Relaxed crystal structures

BeO (Pnma), relaxed in r2SCAN+rVV10:
{"group": "Pnma", "cell": {"a": 9.314, "b": 2.716, "c": 4.452}, "sites": [["Be", "4c", 0.0456, 0.25, 0.8215], ["Be", "4c", 0.2072, 0.25, 0.3346], ["O", "4c", 0.0445, 0.25, 0.2137], ["O", "4c", 0.2095, 0.25, 0.7077]]}

ZnO (Pnma), relaxed in r2SCAN+rVV10:
{"group": "Pnma", "cell": {"a": 11.386, "b": 3.295, "c": 5.066}, "sites": [["Zn", "4c", 0.0445, 0.25, 0.7887], ["Zn", "4c", 0.2089, 0.25, 0.3119], ["O", "4c", 0.0439, 0.25, 0.218], ["O", "4c", 0.2101, 0.25, 0.7039]]}

LiBO2 (Pnma), relaxed in r2SCAN+rVV10:
{"group": "Pnma", "cell": {"a": 4.333, "b": 3.258, "c": 10.675}, "sites": [["Li", "4c", 0.78, 0.25, 0.9699], ["B", "4c", 0.3256, 0.25, 0.8137], ["O", "4c", 0.2254, 0.25, 0.9309], ["O", "4c", 0.6465, 0.25, 0.7944]]}

LiBO2 (P21/c), relaxed in r2SCAN+rVV10:
{"group": "P2_1/n", "cell": {"a": 10.701, "b": 4.327, "c": 3.203, "beta": 100.92}, "sites": [["Li", "4e", 0.9668, 0.7797, 0.2228], ["B", "4e", 0.8122, 0.3247, 0.2297], ["O", "4e", 0.9274, 0.2253, 0.2009], ["O", "4e", 0.7918, 0.6458, 0.219]]}

LiScO2 (Pnma), relaxed in r2SCAN+rVV10:
{"group": "Pnma", "cell": {"a": 10.184, "b": 3.095, "c": 5.087}, "sites": [["Li", "4c", 0.9118, 0.25, 0.4087], ["Sc", "4c", 0.1359, 0.25, 0.0664], ["O", "4c", 0.7702, 0.25, 0.1308], ["O", "4c", 0.9844, 0.25, 0.7638]]}

MgZnO2 (Pnma), relaxed in r2SCAN+rVV10:
{"group": "Pnma", "cell": {"a": 10.006, "b": 2.969, "c": 5.115}, "sites": [["Zn", "4c", 0.8799, 0.25, 0.4167], ["Mg", "4c", 0.1246, 0.25, 0.0834], ["O", "4c", 0.7514, 0.25, 0.0843], ["O", "4c", 0.9974, 0.25, 0.7566]]}

LiAlO2 (Pnma), relaxed in r2SCAN+rVV10:
{"group": "Pnma", "cell": {"a": 9.2, "b": 2.774, "c": 4.808}, "sites": [["Li", "4c", 0.8982, 0.25, 0.4186], ["Al", "4c", 0.1338, 0.25, 0.0728], ["O", "4c", 0.7575, 0.25, 0.1008], ["O", "4c", 0.9852, 0.25, 0.7796]]}

LiCoO2 (Pnma), relaxed in r2SCAN:
{"group": "Pnma", "cell": {"a": 9.153, "b": 2.797, "c": 4.777}, "sites": [["Li", "4c", 0.8906, 0.25, 0.4181], ["Co", "4c", 0.1319, 0.25, 0.0694], ["O", "4c", 0.7534, 0.25, 0.0907], ["O", "4c", 0.9885, 0.25, 0.7792]]}

LiCrO2 (Pnma), relaxed in r2SCAN:
{"group": "Pnma", "cell": {"a": 9.554, "b": 2.86, "c": 4.941}, "sites": [["Li", "4c", 0.8951, 0.25, 0.4197], ["Cr", "4c", 0.1321, 0.25, 0.0717], ["O", "4c", 0.7551, 0.25, 0.0997], ["O", "4c", 0.9907, 0.25, 0.7712]]}

LiCrO2 (Pnma), relaxed in r2SCAN+rVV10:
{"group": "Pnma", "cell": {"a": 9.527, "b": 2.85, "c": 4.928}, "sites": [["Li", "4c", 0.8949, 0.25, 0.42], ["Cr", "4c", 0.132, 0.25, 0.0726], ["O", "4c", 0.7543, 0.25, 0.0981], ["O", "4c", 0.9913, 0.25, 0.7704]]}
